Relaxed structures from a DFT study of the etch step (*O)2Si(OH)2 + H2O(g) → (*O)Si(OH)3 + *OH (H2O breaking the Si-O back bond) on α-quartz SiO2(0001) with 9.7 geminal silanols per nm²

They can include metastable forms and reference structures, such as a clean host or a free molecule. Learned potentials proposed many of the starting structures, and made any amorphous part.

A slab (H30O85Si35), relaxed in r2SCAN+rVV10 with the first 56 atoms held:
150
Lattice="12.8783 0 0 -6.4392 11.153 0 0 0 25" pbc="T T F"
O 4.898 0.035 6
H 0.004 0.703 6.009
O 0.299 1.628 6
H 8.283 2.296 6.009
O 8.578 3.221 6
H 3.683 3.89 6.009
O 3.978 4.815 6
H -0.916 5.483 6.009
O -0.621 6.408 6
H 7.363 7.076 6.009
O 7.658 8.001 6
H 2.764 8.669 6.009
O 3.058 9.595 6
H -1.836 10.263 6.009
H 6.634 0.006 6.192
H 2.035 1.599 6.192
H 10.314 3.192 6.192
H 5.714 4.786 6.192
H 1.115 6.379 6.192
H -3.484 7.972 6.192
H 4.794 9.565 6.192
O 7.541 0.274 6.441
O 2.942 1.867 6.441
O -1.658 3.46 6.441
O 6.621 5.053 6.441
O 2.022 6.647 6.441
O -2.578 8.24 6.441
O 5.701 9.833 6.441
Si 4.106 0.968 7.098
Si -0.493 2.562 7.098
Si 7.786 4.155 7.098
Si 3.187 5.748 7.098
Si -1.413 7.341 7.098
Si 6.866 8.935 7.098
Si 2.267 10.528 7.098
O 9.677 0.513 7.697
O 5.077 2.107 7.697
O 0.478 3.7 7.697
O 8.757 5.293 7.697
O 4.157 6.887 7.697
O -0.442 8.48 7.697
O -5.042 10.073 7.697
O -0.869 1.538 8.291
O 7.41 3.131 8.291
O 2.81 4.724 8.291
O -1.789 6.317 8.291
O 6.49 7.911 8.291
O 1.891 9.504 8.291
O -2.709 11.097 8.291
Si 10.744 0.739 8.89
Si 6.144 2.333 8.89
Si 1.545 3.926 8.89
Si -3.054 5.519 8.89
Si 5.225 7.113 8.89
Si 0.625 8.706 8.89
Si -3.974 10.299 8.89
O 6.616 0.912 9.48
O 2.011 2.506 9.484
O 10.306 4.105 9.492
O 5.721 5.689 9.457
O 1.085 7.285 9.494
O -3.495 8.891 9.509
O 4.771 10.468 9.481
O 10.081 1.581 10.101
O 5.45 3.161 10.086
O 0.867 4.758 10.099
O 9.141 6.358 10.089
O 4.55 7.939 10.099
O -0.055 9.539 10.095
O -4.663 11.144 10.091
Si 1.747 1.483 10.707
Si 10.039 3.075 10.708
Si 5.41 4.662 10.663
Si 0.811 6.251 10.706
Si -3.771 7.844 10.712
Si 4.504 9.437 10.695
Si -0.095 11.034 10.693
O 3.944 4.908 11.282
O 4.895 0.084 11.374
O 0.319 1.722 11.426
O 8.577 3.286 11.368
O -0.643 6.438 11.383
O 7.647 8.053 11.373
O 3.044 9.63 11.359
O 7.491 0.121 11.805
O 2.906 1.723 11.808
O -1.706 3.319 11.84
O 6.522 4.874 11.812
O 1.943 6.492 11.837
O 5.647 9.683 11.812
O -2.64 8.052 11.85
Si 3.271 5.81 12.44
Si 4.194 1.034 12.479
Si -0.408 2.656 12.535
Si 7.836 4.217 12.463
Si -1.353 7.345 12.52
Si 6.942 8.996 12.48
Si 2.341 10.575 12.467
O 4.336 6.91 12.949
O 9.867 0.505 12.96
O 5.269 2.122 12.983
O 8.858 5.361 12.952
O -0.28 8.425 13.048
O -4.858 10.084 12.984
O 0.63 3.752 13.1
O 2.9 4.914 13.725
O 3.735 0.212 13.793
O -0.895 1.807 13.825
O 7.425 3.381 13.785
O -1.821 6.482 13.809
O 6.479 8.175 13.793
O 1.88 9.757 13.778
Si 10.747 0.868 14.272
Si 6.18 2.472 14.277
Si 1.652 4.079 14.325
Si -3.149 5.687 14.276
Si 5.224 7.265 14.259
Si 0.659 8.833 14.305
Si -3.947 10.451 14.275
O 6.926 1.214 14.975
O 2.353 2.783 14.998
H 9.849 3.472 15.027
O 5.961 6.016 14.977
O 1.446 7.628 15.034
O -3.203 9.216 15.003
O 5.055 10.783 14.996
H 1.934 1.909 15.14
O 10.218 4.377 15.085
H 6.515 0.346 15.168
H 5.557 5.147 15.167
H 1.106 6.725 15.239
O 8.854 6.682 15.234
H -3.62 8.343 15.171
H 4.654 9.905 15.165
H -5.84 11.152 15.248
O 1.552 0.195 15.273
H 8.826 1.488 15.257
O 9.772 1.73 15.268
H 4.311 3.148 15.3
O 5.263 3.356 15.3
H 7.903 6.476 15.285
H 3.336 7.967 15.257
O 4.294 8.162 15.259
H -1.217 9.556 15.297
O -0.262 9.748 15.304
O 0.946 5.052 15.41
H 0.327 4.665 16.09
H -1.587 4.18 16.479
O -0.82 4.122 17.082
H -0.794 3.214 17.392

A slab (H30O85Si35), relaxed in r2SCAN+rVV10 with the first 56 atoms held:
150
Lattice="12.8783 0 0 -6.4392 11.153 0 0 0 25" pbc="T T F"
O 4.898 0.035 6
H 0.004 0.703 6.009
O 0.299 1.628 6
H 8.283 2.296 6.009
O 8.578 3.221 6
H 3.683 3.89 6.009
O 3.978 4.815 6
H -0.916 5.483 6.009
O -0.621 6.408 6
H 7.363 7.076 6.009
O 7.658 8.001 6
H 2.764 8.669 6.009
O 3.058 9.595 6
H -1.836 10.263 6.009
H 6.634 0.006 6.192
H 2.035 1.599 6.192
H 10.314 3.192 6.192
H 5.714 4.786 6.192
H 1.115 6.379 6.192
H -3.484 7.972 6.192
H 4.794 9.565 6.192
O 7.541 0.274 6.441
O 2.942 1.867 6.441
O -1.658 3.46 6.441
O 6.621 5.053 6.441
O 2.022 6.647 6.441
O -2.578 8.24 6.441
O 5.701 9.833 6.441
Si 4.106 0.968 7.098
Si -0.493 2.562 7.098
Si 7.786 4.155 7.098
Si 3.187 5.748 7.098
Si -1.413 7.341 7.098
Si 6.866 8.935 7.098
Si 2.267 10.528 7.098
O 9.677 0.513 7.697
O 5.077 2.107 7.697
O 0.478 3.7 7.697
O 8.757 5.293 7.697
O 4.157 6.887 7.697
O -0.442 8.48 7.697
O -5.042 10.073 7.697
O -0.869 1.538 8.291
O 7.41 3.131 8.291
O 2.81 4.724 8.291
O -1.789 6.317 8.291
O 6.49 7.911 8.291
O 1.891 9.504 8.291
O -2.709 11.097 8.291
Si 10.744 0.739 8.89
Si 6.144 2.333 8.89
Si 1.545 3.926 8.89
Si -3.054 5.519 8.89
Si 5.225 7.113 8.89
Si 0.625 8.706 8.89
Si -3.974 10.299 8.89
O 6.645 0.91 9.455
O 2.003 2.505 9.495
O 10.303 4.112 9.512
O 5.689 5.688 9.48
O 1.096 7.285 9.479
O -3.508 8.879 9.483
O 4.786 10.478 9.493
O 10.061 1.579 10.089
O 5.469 3.158 10.099
O 0.864 4.759 10.094
O 9.134 6.365 10.09
O 4.562 7.954 10.101
O -0.068 9.534 10.086
O -4.652 11.131 10.099
Si 1.73 1.47 10.707
Si 10.026 3.065 10.714
Si 5.422 4.656 10.695
Si 0.823 6.254 10.692
Si -3.775 7.857 10.705
Si 4.52 9.448 10.709
Si -0.106 11.037 10.66
O 4.866 0.133 11.275
O 0.275 1.654 11.385
O 8.568 3.274 11.378
O 3.962 4.849 11.358
O -0.626 6.458 11.373
O 7.676 8.098 11.423
O 3.057 9.655 11.368
O 7.444 0.096 11.811
O 2.862 1.712 11.838
O 6.564 4.903 11.812
O 1.97 6.495 11.804
O -2.617 8.096 11.808
O 5.653 9.694 11.84
O -1.721 3.269 11.853
Si 4.193 1.031 12.436
Si -0.434 2.56 12.522
Si 7.86 4.219 12.483
Si 3.261 5.798 12.465
Si -1.329 7.406 12.479
Si 6.951 9.028 12.535
Si 2.316 10.586 12.463
O 5.256 2.131 12.947
O 9.782 0.571 12.955
O 8.935 5.31 12.987
O 4.35 6.878 12.956
O -0.255 8.496 12.981
O 0.64 3.638 13.051
O -4.89 10.123 13.102
O 3.826 0.13 13.717
O -0.902 1.697 13.813
O 7.396 3.399 13.796
O 2.796 4.981 13.777
O -1.784 6.584 13.792
O 6.463 8.178 13.822
O 1.899 9.754 13.786
Si 10.648 0.902 14.28
Si 6.14 2.488 14.259
Si 1.577 4.056 14.305
Si -3.031 5.675 14.278
Si 5.222 7.247 14.273
Si 0.653 8.847 14.277
Si -3.863 10.453 14.322
O 6.881 1.24 14.977
O 2.365 2.857 15.044
O -2.287 4.436 15
O 5.96 6.008 15.002
O 1.395 7.59 14.979
O -3.158 9.163 14.999
H 4.345 9.837 15.048
O 4.691 10.755 15.109
H 6.477 0.369 15.164
H 2.039 1.942 15.221
O 9.769 1.901 15.234
H 10.173 3.563 15.162
H 5.556 5.133 15.171
H 0.987 6.72 15.166
H 3.29 7.876 15.231
O 4.236 8.121 15.247
H -3.586 8.299 15.17
H 8.816 1.7 15.272
H 4.247 3.185 15.25
O 5.205 3.378 15.26
H -0.305 4.781 15.28
O 0.65 4.968 15.301
H 7.964 6.386 15.275
O 8.919 6.573 15.283
H -1.217 9.528 15.297
O -0.264 9.734 15.298
O 1.875 0.291 15.396
H -5.198 11.081 16.077
H 5.772 10.583 16.47
O 6.567 10.445 17.025
H 6.384 10.847 17.878

A slab (H30O85Si35), relaxed in r2SCAN+rVV10 with the first 56 atoms held:
150
Lattice="12.8783 0 0 -6.4392 11.153 0 0 0 25" pbc="T T F"
O 4.898 0.035 6
H 0.004 0.703 6.009
O 0.299 1.628 6
H 8.283 2.296 6.009
O 8.578 3.221 6
H 3.683 3.89 6.009
O 3.978 4.815 6
H -0.916 5.483 6.009
O -0.621 6.408 6
H 7.363 7.076 6.009
O 7.658 8.001 6
H 2.764 8.669 6.009
O 3.058 9.595 6
H -1.836 10.263 6.009
H 6.634 0.006 6.192
H 2.035 1.599 6.192
H 10.314 3.192 6.192
H 5.714 4.786 6.192
H 1.115 6.379 6.192
H -3.484 7.972 6.192
H 4.794 9.565 6.192
O 7.541 0.274 6.441
O 2.942 1.867 6.441
O -1.658 3.46 6.441
O 6.621 5.053 6.441
O 2.022 6.647 6.441
O -2.578 8.24 6.441
O 5.701 9.833 6.441
Si 4.106 0.968 7.098
Si -0.493 2.562 7.098
Si 7.786 4.155 7.098
Si 3.187 5.748 7.098
Si -1.413 7.341 7.098
Si 6.866 8.935 7.098
Si 2.267 10.528 7.098
O 9.677 0.513 7.697
O 5.077 2.107 7.697
O 0.478 3.7 7.697
O 8.757 5.293 7.697
O 4.157 6.887 7.697
O -0.442 8.48 7.697
O -5.042 10.073 7.697
O -0.869 1.538 8.291
O 7.41 3.131 8.291
O 2.81 4.724 8.291
O -1.789 6.317 8.291
O 6.49 7.911 8.291
O 1.891 9.504 8.291
O -2.709 11.097 8.291
Si 10.744 0.739 8.89
Si 6.144 2.333 8.89
Si 1.545 3.926 8.89
Si -3.054 5.519 8.89
Si 5.225 7.113 8.89
Si 0.625 8.706 8.89
Si -3.974 10.299 8.89
O 6.589 0.909 9.498
O 2.017 2.506 9.484
O 10.301 4.102 9.491
O 5.707 5.695 9.481
O 1.096 7.281 9.468
O -3.499 8.881 9.487
O 4.777 10.469 9.476
O 10.078 1.576 10.101
O 5.466 3.171 10.092
O 0.872 4.76 10.099
O 9.146 6.351 10.094
O 4.544 7.946 10.094
O -0.052 9.537 10.1
O -4.653 11.137 10.093
Si 1.757 1.477 10.702
Si 10.045 3.07 10.709
Si 5.432 4.664 10.694
Si 0.83 6.259 10.689
Si -3.769 7.844 10.697
Si 4.509 9.442 10.693
Si -0.105 11.028 10.715
O 4.895 0.056 11.43
O 0.315 1.691 11.396
O 8.592 3.272 11.387
O 3.979 4.884 11.362
O -0.62 6.467 11.368
O 7.649 8.038 11.36
O 3.06 9.655 11.372
O 7.494 0.125 11.814
O 2.91 1.714 11.808
O -1.687 3.308 11.826
O 6.574 4.89 11.816
O 1.98 6.521 11.795
O -2.629 8.075 11.819
O 5.658 9.683 11.805
Si 4.172 1.016 12.52
Si -0.389 2.633 12.507
Si 7.869 4.21 12.488
Si 3.278 5.841 12.46
Si -1.327 7.4 12.485
Si 6.955 8.995 12.463
Si 2.353 10.6 12.478
O -4.83 10.079 12.944
O 9.862 0.544 12.981
O 5.25 2.104 13.022
O 0.678 3.724 13.025
O 8.931 5.311 12.995
O 4.356 6.93 12.96
O -0.253 8.49 12.992
O 3.67 0.231 13.844
O -0.854 1.795 13.81
O 7.416 3.382 13.799
O 2.821 5.027 13.775
O -1.766 6.549 13.787
O 6.508 8.187 13.791
O 1.906 9.775 13.793
Si 10.771 0.888 14.277
Si 6.162 2.491 14.304
Si 1.582 4.136 14.311
Si -3.019 5.652 14.278
Si 5.258 7.275 14.265
Si 0.655 8.871 14.281
Si -3.935 10.347 14.273
O -3.062 9.106 14.847
O 6.901 1.254 15.042
O -2.274 4.397 14.979
O 5.995 6.024 14.976
O 1.401 7.634 15.009
O 5.064 10.779 14.982
O 2.322 2.934 15.09
H -3.48 8.274 15.148
H 6.497 0.378 15.209
H 10.192 3.533 15.177
H -0.327 4.85 15.236
H 5.586 5.155 15.166
H 0.989 6.766 15.198
H -1.232 9.565 15.237
H 4.651 9.907 15.154
H -5.912 10.864 15.187
H 8.891 1.584 15.289
O 9.848 1.772 15.301
H 4.281 3.239 15.282
O 5.241 3.415 15.291
O 0.627 5.036 15.293
H 7.996 6.378 15.291
O 8.956 6.541 15.311
H 3.371 7.969 15.265
O 4.325 8.167 15.272
O -0.279 9.773 15.274
O -4.962 10.893 15.415
H 1.919 2.548 15.915
H 1.429 0.88 16.798
O 1.44 1.748 17.246
H 0.546 1.896 17.564

A slab (H30O85Si35), relaxed in r2SCAN+rVV10 with the first 56 atoms held:
150
Lattice="12.8783 0 0 -6.4392 11.153 0 0 0 25" pbc="T T F"
O 4.898 0.035 6
H 0.004 0.703 6.009
O 0.299 1.628 6
H 8.283 2.296 6.009
O 8.578 3.221 6
H 3.683 3.89 6.009
O 3.978 4.815 6
H -0.916 5.483 6.009
O -0.621 6.408 6
H 7.363 7.076 6.009
O 7.658 8.001 6
H 2.764 8.669 6.009
O 3.058 9.595 6
H -1.836 10.263 6.009
H 6.634 0.006 6.192
H 2.035 1.599 6.192
H 10.314 3.192 6.192
H 5.714 4.786 6.192
H 1.115 6.379 6.192
H -3.484 7.972 6.192
H 4.794 9.565 6.192
O 7.541 0.274 6.441
O 2.942 1.867 6.441
O -1.658 3.46 6.441
O 6.621 5.053 6.441
O 2.022 6.647 6.441
O -2.578 8.24 6.441
O 5.701 9.833 6.441
Si 4.106 0.968 7.098
Si -0.493 2.562 7.098
Si 7.786 4.155 7.098
Si 3.187 5.748 7.098
Si -1.413 7.341 7.098
Si 6.866 8.935 7.098
Si 2.267 10.528 7.098
O 9.677 0.513 7.697
O 5.077 2.107 7.697
O 0.478 3.7 7.697
O 8.757 5.293 7.697
O 4.157 6.887 7.697
O -0.442 8.48 7.697
O -5.042 10.073 7.697
O -0.869 1.538 8.291
O 7.41 3.131 8.291
O 2.81 4.724 8.291
O -1.789 6.317 8.291
O 6.49 7.911 8.291
O 1.891 9.504 8.291
O -2.709 11.097 8.291
Si 10.744 0.739 8.89
Si 6.144 2.333 8.89
Si 1.545 3.926 8.89
Si -3.054 5.519 8.89
Si 5.225 7.113 8.89
Si 0.625 8.706 8.89
Si -3.974 10.299 8.89
O 6.589 0.909 9.498
O 2.017 2.506 9.483
O 10.302 4.102 9.491
O 5.707 5.695 9.482
O 1.096 7.28 9.465
O -3.5 8.88 9.487
O 4.776 10.469 9.476
O 10.079 1.576 10.101
O 5.466 3.171 10.092
O 0.872 4.76 10.099
O 9.145 6.351 10.093
O 4.543 7.946 10.094
O -0.051 9.537 10.101
O -4.653 11.137 10.093
Si 1.758 1.477 10.702
Si 10.046 3.071 10.71
Si 5.432 4.664 10.694
Si 0.831 6.26 10.688
Si -3.77 7.844 10.696
Si 4.508 9.442 10.693
Si -0.104 11.028 10.715
O 4.896 0.056 11.429
O 0.316 1.692 11.395
O 8.593 3.271 11.388
O 3.979 4.883 11.363
O -0.619 6.468 11.367
O 7.648 8.039 11.36
O 3.06 9.654 11.373
O 7.495 0.126 11.814
O 2.912 1.714 11.807
O -1.684 3.309 11.826
O 6.575 4.89 11.815
O 1.981 6.524 11.792
O -2.629 8.075 11.819
O 5.657 9.683 11.805
Si 4.174 1.015 12.519
Si -0.387 2.633 12.507
Si 7.869 4.21 12.488
Si 3.278 5.843 12.459
Si -1.326 7.401 12.484
Si 6.954 8.995 12.463
Si 2.353 10.599 12.479
O -4.832 10.08 12.943
O 9.863 0.542 12.983
O 5.252 2.102 13.021
O 0.682 3.721 13.027
O 8.932 5.311 12.995
O 4.358 6.932 12.958
O -0.254 8.492 12.991
O 3.672 0.229 13.842
O -0.852 1.794 13.81
O 7.415 3.383 13.8
O 2.819 5.034 13.776
O -1.765 6.549 13.786
O 6.508 8.188 13.791
O 1.904 9.775 13.794
Si 10.773 0.888 14.278
Si 6.161 2.492 14.305
Si 1.587 4.135 14.313
Si -3.016 5.651 14.277
Si 5.258 7.275 14.265
Si 0.654 8.871 14.281
Si -3.934 10.345 14.271
O -3.063 9.102 14.844
O 6.901 1.256 15.044
O -2.272 4.396 14.976
O 5.995 6.024 14.975
O 1.399 7.632 15.008
O 5.064 10.779 14.984
O 2.34 2.935 15.083
H -3.481 8.269 15.143
H 6.497 0.381 15.212
H 10.195 3.531 15.176
H -0.325 4.838 15.242
H 5.586 5.155 15.165
H 0.986 6.766 15.2
H -1.234 9.564 15.239
H 4.651 9.907 15.155
H -5.908 10.872 15.195
H 8.895 1.586 15.294
O 9.851 1.775 15.299
H 4.274 3.244 15.268
O 5.236 3.414 15.289
O 0.629 5.026 15.3
H 7.999 6.376 15.29
O 8.958 6.542 15.309
H 3.371 7.969 15.263
O 4.325 8.167 15.271
O -0.28 9.771 15.276
O -4.956 10.893 15.416
H 1.972 2.545 15.923
H 1.538 0.857 16.791
O 1.592 1.714 17.258
H 0.731 1.851 17.661

A slab (H30O85Si35), relaxed in r2SCAN+rVV10 with the first 56 atoms held:
150
Lattice="12.8783 0 0 -6.4392 11.153 0 0 0 25" pbc="T T F"
O 4.898 0.035 6
H 0.004 0.703 6.009
O 0.299 1.628 6
H 8.283 2.296 6.009
O 8.578 3.221 6
H 3.683 3.89 6.009
O 3.978 4.815 6
H -0.916 5.483 6.009
O -0.621 6.408 6
H 7.363 7.076 6.009
O 7.658 8.001 6
H 2.764 8.669 6.009
O 3.058 9.595 6
H -1.836 10.263 6.009
H 6.634 0.006 6.192
H 2.035 1.599 6.192
H 10.314 3.192 6.192
H 5.714 4.786 6.192
H 1.115 6.379 6.192
H -3.484 7.972 6.192
H 4.794 9.565 6.192
O 7.541 0.274 6.441
O 2.942 1.867 6.441
O -1.658 3.46 6.441
O 6.621 5.053 6.441
O 2.022 6.647 6.441
O -2.578 8.24 6.441
O 5.701 9.833 6.441
Si 4.106 0.968 7.098
Si -0.493 2.562 7.098
Si 7.786 4.155 7.098
Si 3.187 5.748 7.098
Si -1.413 7.341 7.098
Si 6.866 8.935 7.098
Si 2.267 10.528 7.098
O 9.677 0.513 7.697
O 5.077 2.107 7.697
O 0.478 3.7 7.697
O 8.757 5.293 7.697
O 4.157 6.887 7.697
O -0.442 8.48 7.697
O -5.042 10.073 7.697
O -0.869 1.538 8.291
O 7.41 3.131 8.291
O 2.81 4.724 8.291
O -1.789 6.317 8.291
O 6.49 7.911 8.291
O 1.891 9.504 8.291
O -2.709 11.097 8.291
Si 10.744 0.739 8.89
Si 6.144 2.333 8.89
Si 1.545 3.926 8.89
Si -3.054 5.519 8.89
Si 5.225 7.113 8.89
Si 0.625 8.706 8.89
Si -3.974 10.299 8.89
O 6.631 0.91 9.469
O 2.041 2.524 9.52
O 10.299 4.104 9.489
O 5.7 5.697 9.494
O 1.112 7.291 9.482
O -3.496 8.883 9.49
O 4.779 10.468 9.472
O 10.058 1.577 10.089
O 5.474 3.16 10.104
O 0.85 4.77 10.083
O 9.147 6.364 10.099
O 4.492 7.935 10.066
O -0.057 9.541 10.095
O -4.648 11.141 10.092
Si 1.743 1.474 10.716
Si 10.015 3.069 10.699
Si 5.42 4.659 10.701
Si 0.829 6.261 10.693
Si -3.779 7.858 10.707
Si 4.43 9.429 10.66
Si -0.103 11.041 10.683
O 4.87 0.119 11.316
O 0.271 1.699 11.337
O 2.96 9.685 11.272
O 8.56 3.297 11.359
O 3.958 4.845 11.361
O -0.62 6.511 11.361
O 7.654 8.11 11.385
O 7.433 0.135 11.845
O -1.736 3.298 11.834
O 6.549 4.897 11.832
O 1.966 6.473 11.823
O -2.643 8.105 11.84
O 5.508 9.607 11.836
O 2.854 1.653 11.888
Si 2.326 10.606 12.443
Si 4.161 0.941 12.509
Si -0.431 2.604 12.476
Si 7.847 4.206 12.491
Si 3.259 5.777 12.485
Si -1.327 7.428 12.489
Si 6.857 9.015 12.473
O 9.839 0.548 12.93
H -4.186 10.262 12.903
O 0.629 3.709 12.982
O 8.898 5.302 13.032
O 4.34 6.855 12.992
O -0.281 8.526 13.037
O -5.151 10.284 12.954
O 5.178 2.002 13.154
O 1.951 9.729 13.747
O -2.724 11.028 13.656
O -0.858 1.751 13.778
O 7.391 3.326 13.762
O 2.811 4.926 13.785
O -1.767 6.554 13.774
O 6.48 8.152 13.784
Si 10.747 0.863 14.246
Si 1.544 4.051 14.274
Si -3.043 5.704 14.292
Si 5.254 7.227 14.282
Si 0.735 8.809 14.276
Si 6.187 2.427 14.351
O 1.493 7.505 14.866
O 4.98 10.733 14.941
O 7.008 1.213 15.042
O 2.25 2.792 15.002
O 6.034 5.993 14.98
H -5.414 10.92 14.996
O -2.345 4.464 15.061
H 1.054 6.663 15.105
H 4.556 9.877 15.132
O 9.843 1.802 15.238
H 10.153 3.568 15.173
H 5.64 5.127 15.202
Si -3.164 10.807 15.212
H 6.591 0.381 15.331
H 8.891 1.59 15.265
H 1.79 1.974 15.262
H -0.324 4.794 15.276
O 0.634 4.965 15.284
H 8.012 6.539 15.271
O 8.969 6.707 15.253
H 3.356 7.867 15.259
O 4.306 8.08 15.304
H 4.388 3.14 15.436
O 5.326 3.378 15.369
O -0.053 9.66 15.419
O 1.752 0.134 15.524
H -3.352 8.47 15.472
O -2.823 9.278 15.622
H -0.957 9.365 15.633
O 4.27 0.628 16.051
H 4.162 0.706 17.001

A slab (H30O85Si35), relaxed in r2SCAN+rVV10 with the first 56 atoms held:
150
Lattice="12.8783 0 0 -6.4392 11.153 0 0 0 25" pbc="T T F"
O 4.898 0.035 6
H 0.004 0.703 6.009
O 0.299 1.628 6
H 8.283 2.296 6.009
O 8.578 3.221 6
H 3.683 3.89 6.009
O 3.978 4.815 6
H -0.916 5.483 6.009
O -0.621 6.408 6
H 7.363 7.076 6.009
O 7.658 8.001 6
H 2.764 8.669 6.009
O 3.058 9.595 6
H -1.836 10.263 6.009
H 6.634 0.006 6.192
H 2.035 1.599 6.192
H 10.314 3.192 6.192
H 5.714 4.786 6.192
H 1.115 6.379 6.192
H -3.484 7.972 6.192
H 4.794 9.565 6.192
O 7.541 0.274 6.441
O 2.942 1.867 6.441
O -1.658 3.46 6.441
O 6.621 5.053 6.441
O 2.022 6.647 6.441
O -2.578 8.24 6.441
O 5.701 9.833 6.441
Si 4.106 0.968 7.098
Si -0.493 2.562 7.098
Si 7.786 4.155 7.098
Si 3.187 5.748 7.098
Si -1.413 7.341 7.098
Si 6.866 8.935 7.098
Si 2.267 10.528 7.098
O 9.677 0.513 7.697
O 5.077 2.107 7.697
O 0.478 3.7 7.697
O 8.757 5.293 7.697
O 4.157 6.887 7.697
O -0.442 8.48 7.697
O -5.042 10.073 7.697
O -0.869 1.538 8.291
O 7.41 3.131 8.291
O 2.81 4.724 8.291
O -1.789 6.317 8.291
O 6.49 7.911 8.291
O 1.891 9.504 8.291
O -2.709 11.097 8.291
Si 10.744 0.739 8.89
Si 6.144 2.333 8.89
Si 1.545 3.926 8.89
Si -3.054 5.519 8.89
Si 5.225 7.113 8.89
Si 0.625 8.706 8.89
Si -3.974 10.299 8.89
O 6.628 0.91 9.472
O 2.032 2.525 9.525
O 10.299 4.103 9.487
O 5.704 5.7 9.497
O 1.11 7.289 9.483
O -3.496 8.886 9.492
O 4.778 10.469 9.476
O 10.06 1.575 10.089
O 5.476 3.164 10.099
O 0.858 4.766 10.088
O 9.146 6.373 10.097
O 4.484 7.932 10.062
O -0.053 9.54 10.094
O -4.653 11.145 10.087
Si 1.773 1.472 10.719
Si 10.021 3.067 10.695
Si 5.43 4.659 10.703
Si 0.843 6.259 10.698
Si -3.761 7.867 10.719
Si 4.422 9.424 10.657
Si -0.107 11.039 10.686
O 4.869 0.103 11.321
O 2.956 9.68 11.276
O 0.314 1.641 11.413
O 8.575 3.291 11.371
O 3.971 4.842 11.368
O -0.6 6.488 11.382
O 7.686 8.137 11.422
O 7.435 0.134 11.843
O -1.708 3.288 11.811
O 6.567 4.899 11.826
O 1.988 6.476 11.818
O -2.607 8.094 11.828
O 5.505 9.593 11.83
O 2.872 1.651 11.891
Si 2.324 10.605 12.446
Si 4.18 0.936 12.522
Si -0.423 2.609 12.491
Si 7.862 4.213 12.494
Si 3.274 5.776 12.491
Si -1.306 7.421 12.498
Si 6.855 9.024 12.493
H -5.596 11.148 12.805
O 9.844 0.547 12.924
O 0.629 3.715 12.997
O 8.92 5.309 13.022
O 4.358 6.85 12.999
O -0.25 8.514 13.037
O -5.174 10.305 13.007
O 5.214 2.043 13.083
O -2.64 11.101 13.727
O -0.855 1.735 13.78
O 7.41 3.343 13.774
O 2.819 4.925 13.788
O -1.757 6.562 13.79
O 6.505 8.14 13.796
O 1.959 9.738 13.758
Si 10.739 0.854 14.25
Si 6.191 2.432 14.317
Si 1.557 4.051 14.286
Si -3.027 5.697 14.293
Si 5.271 7.219 14.291
Si 0.75 8.805 14.285
O 1.527 7.506 14.867
O 4.981 10.724 14.937
O 6.996 1.199 14.997
O 2.257 2.78 14.998
O -2.315 4.444 15.031
O 6.04 5.981 14.993
H 1.087 6.67 15.122
H 4.561 9.865 15.129
H -5.417 10.839 15.125
O 9.835 1.788 15.242
H 10.161 3.563 15.174
H 5.641 5.113 15.203
Si -3.153 10.804 15.226
H 6.563 0.386 15.314
H 8.88 1.584 15.256
H 1.798 1.97 15.282
O 5.326 3.363 15.349
H -0.307 4.796 15.29
O 0.652 4.962 15.301
H 8.017 6.493 15.286
O 8.974 6.667 15.274
H 3.374 7.867 15.263
O 4.325 8.081 15.307
H -3.356 8.462 15.443
O -0.052 9.634 15.432
H 4.4 3.095 15.456
O 1.762 0.132 15.559
O -2.823 9.262 15.608
H -0.966 9.348 15.618
O 4.253 0.591 16.146
H 4.127 0.585 17.097
